Relaxed point defects in HgTiO3 (R3c)

Each is one defect in a periodic cell, named by the atoms that it adds and removes. Nearby atoms may have rearranged, and its site needn't be the most stable one. Unless it was free, the lattice is the bulk crystal's, which may come from another functional.

Al in place of one Ti atom (AlHg16O48Ti15, charge -1), loosely relaxed in r2SCAN+rVV10:
80
Lattice="-5.382 -9.3219 0 -10.764 0 0 -5.382 -3.1073 -9.0819" pbc="T T T"
Ti -13.476 -7.771 -8.979
Ti -8.083 -7.765 -8.984
Ti -10.763 -3.09 -8.984
Al -5.384 -3.107 -9.044
Hg -18.875 -10.887 -7.897
O -15.677 -10.879 -7.925
Hg -13.413 -10.9 -7.897
O -10.353 -10.899 -7.929
O -17.708 -8.952 -7.945
O -12.343 -8.921 -7.914
O -9.643 -8.172 -7.948
O -15.033 -8.149 -7.943
Hg -16.139 -6.169 -7.891
O -13.017 -6.21 -7.931
O -7.624 -6.245 -7.896
O -9.625 -4.278 -7.945
O -15.018 -4.232 -7.939
O -12.31 -3.494 -7.918
O -6.916 -3.527 -7.942
Hg -10.768 -6.215 -7.825
Ti -10.753 -9.382 -6.75
Ti -13.515 -4.647 -6.757
Ti -8.045 -4.613 -6.766
Ti -16.161 -9.329 -6.711
O -17.253 -10.485 -5.65
O -14.564 -9.709 -5.663
O -9.178 -9.711 -5.664
O -16.588 -7.773 -5.66
O -11.189 -7.771 -5.669
O -14.575 -5.823 -5.653
O -11.893 -5.061 -5.661
O -13.892 -3.104 -5.652
O -8.51 -3.099 -5.668
O -11.876 -10.476 -5.635
Hg -13.43 -7.77 -5.601
Hg -8.083 -7.742 -5.604
O -9.191 -5.801 -5.65
O -6.499 -5.062 -5.643
Hg -10.777 -3.131 -5.594
Hg -5.387 -3.112 -5.649
Ti -10.769 -6.214 -4.46
Ti -5.382 -6.193 -4.442
Ti -8.078 -1.554 -4.438
Ti -2.719 -1.553 -4.436
O -13.014 -9.343 -3.354
O -7.621 -9.324 -3.378
O -15.008 -7.389 -3.396
O -9.618 -7.373 -3.381
O -12.327 -6.626 -3.386
O -6.928 -6.613 -3.369
O -10.329 -4.657 -3.368
O -4.921 -4.668 -3.372
O -12.323 -2.705 -3.377
O -6.939 -2.732 -3.394
O -9.637 -1.947 -3.398
O -4.256 -1.94 -3.39
Hg -16.147 -9.321 -3.332
Hg -10.764 -9.3 -3.337
Hg -13.434 -4.666 -3.342
Hg -8.088 -4.669 -3.349
Ti -8.046 -7.785 -2.153
Ti -5.4 -3.114 -2.154
Ti -13.498 -7.785 -2.15
Ti -10.771 -3.078 -2.146
O -14.612 -8.911 -1.068
O -9.2 -8.936 -1.121
O -11.89 -8.164 -1.108
O -6.494 -8.204 -1.074
O -13.896 -6.201 -1.135
Hg -10.768 -6.219 -1.087
O -8.507 -6.222 -1.111
O -11.87 -4.251 -1.095
O -6.483 -4.276 -1.101
O -9.17 -3.502 -1.135
O -3.794 -3.485 -1.117
O -5.835 -1.558 -1.119
O -11.169 -1.521 -1.086
Hg -5.402 -6.253 -1.035
Hg -2.654 -1.553 -1.043
Hg -8.094 -1.526 -1.036

Al in place of one Ti atom (AlHg16O48Ti15, charge +1), loosely relaxed in r2SCAN+rVV10:
80
Lattice="-5.382 -9.3219 0 -10.764 0 0 -5.382 -3.1073 -9.0819" pbc="T T T"
Ti -13.469 -7.791 -8.952
Ti -8.103 -7.803 -8.973
Ti -10.787 -3.096 -9.023
O -10.529 -10.935 -7.994
O -14.932 -4.25 -8.046
O -15.694 -10.857 -7.95
Hg -13.543 -10.94 -7.861
O -17.731 -8.947 -7.92
O -12.352 -8.916 -7.873
O -9.668 -8.183 -7.928
O -15.043 -8.138 -7.938
O -12.998 -6.231 -7.926
Hg -10.774 -6.191 -7.895
O -7.654 -6.195 -7.927
Hg -16.163 -6.145 -7.895
O -9.533 -4.26 -7.938
O -12.275 -3.497 -7.923
Hg -18.845 -10.907 -7.76
O -6.219 -2.674 -7.797
Ti -13.536 -4.659 -6.791
Ti -16.158 -9.315 -6.717
Ti -10.862 -9.24 -6.648
Ti -8.212 -4.819 -6.573
O -9.176 -9.807 -5.812
O -6.497 -5.058 -5.754
O -14.57 -9.727 -5.678
O -16.589 -7.774 -5.662
O -14.589 -5.807 -5.667
O -11.858 -5.074 -5.668
O -13.886 -3.128 -5.674
O -8.463 -3.13 -5.706
O -17.237 -10.495 -5.643
O -11.856 -10.437 -5.577
Hg -8.089 -7.875 -5.575
Hg -13.507 -7.755 -5.587
O -11.222 -7.756 -5.598
O -9.207 -5.904 -5.571
Hg -10.764 -3.127 -5.616
Hg -5.393 -3.112 -5.475
Ti -5.401 -6.227 -4.459
Ti -10.854 -6.187 -4.38
Ti -2.698 -1.583 -4.436
Ti -8.082 -1.52 -4.412
O -7.693 -9.306 -3.472
Hg -16.158 -9.332 -3.398
O -13.03 -9.304 -3.391
O -15.041 -7.353 -3.387
O -12.383 -6.585 -3.358
O -6.982 -6.597 -3.438
O -4.976 -4.651 -3.408
Hg -13.491 -4.634 -3.353
O -10.336 -4.646 -3.364
O -12.347 -2.698 -3.357
O -4.274 -1.951 -3.409
O -9.662 -1.946 -3.396
Hg -10.752 -9.317 -3.32
O -9.674 -7.36 -3.329
Hg -8.069 -4.657 -3.276
O -6.977 -2.705 -3.348
Ti -8.053 -7.792 -2.174
Ti -5.379 -3.142 -2.152
Ti -13.475 -7.756 -2.147
Ti -10.777 -3.137 -2.143
O -6.397 -8.278 -1.28
O -14.521 -8.953 -1.113
O -9.148 -8.948 -1.101
O -11.855 -8.171 -1.143
O -8.458 -6.253 -1.087
Hg -5.455 -6.265 -1.078
O -13.925 -6.245 -1.073
O -11.891 -4.286 -1.102
O -6.479 -4.281 -1.089
O -9.186 -3.53 -1.136
O -3.798 -3.529 -1.144
Hg -8.038 -1.602 -1.074
O -5.788 -1.562 -1.099
Hg -2.691 -1.567 -1.05
Hg -10.738 -6.214 -1.038
O -11.231 -1.585 -1.024
Al -10.621 -0.076 -0.22
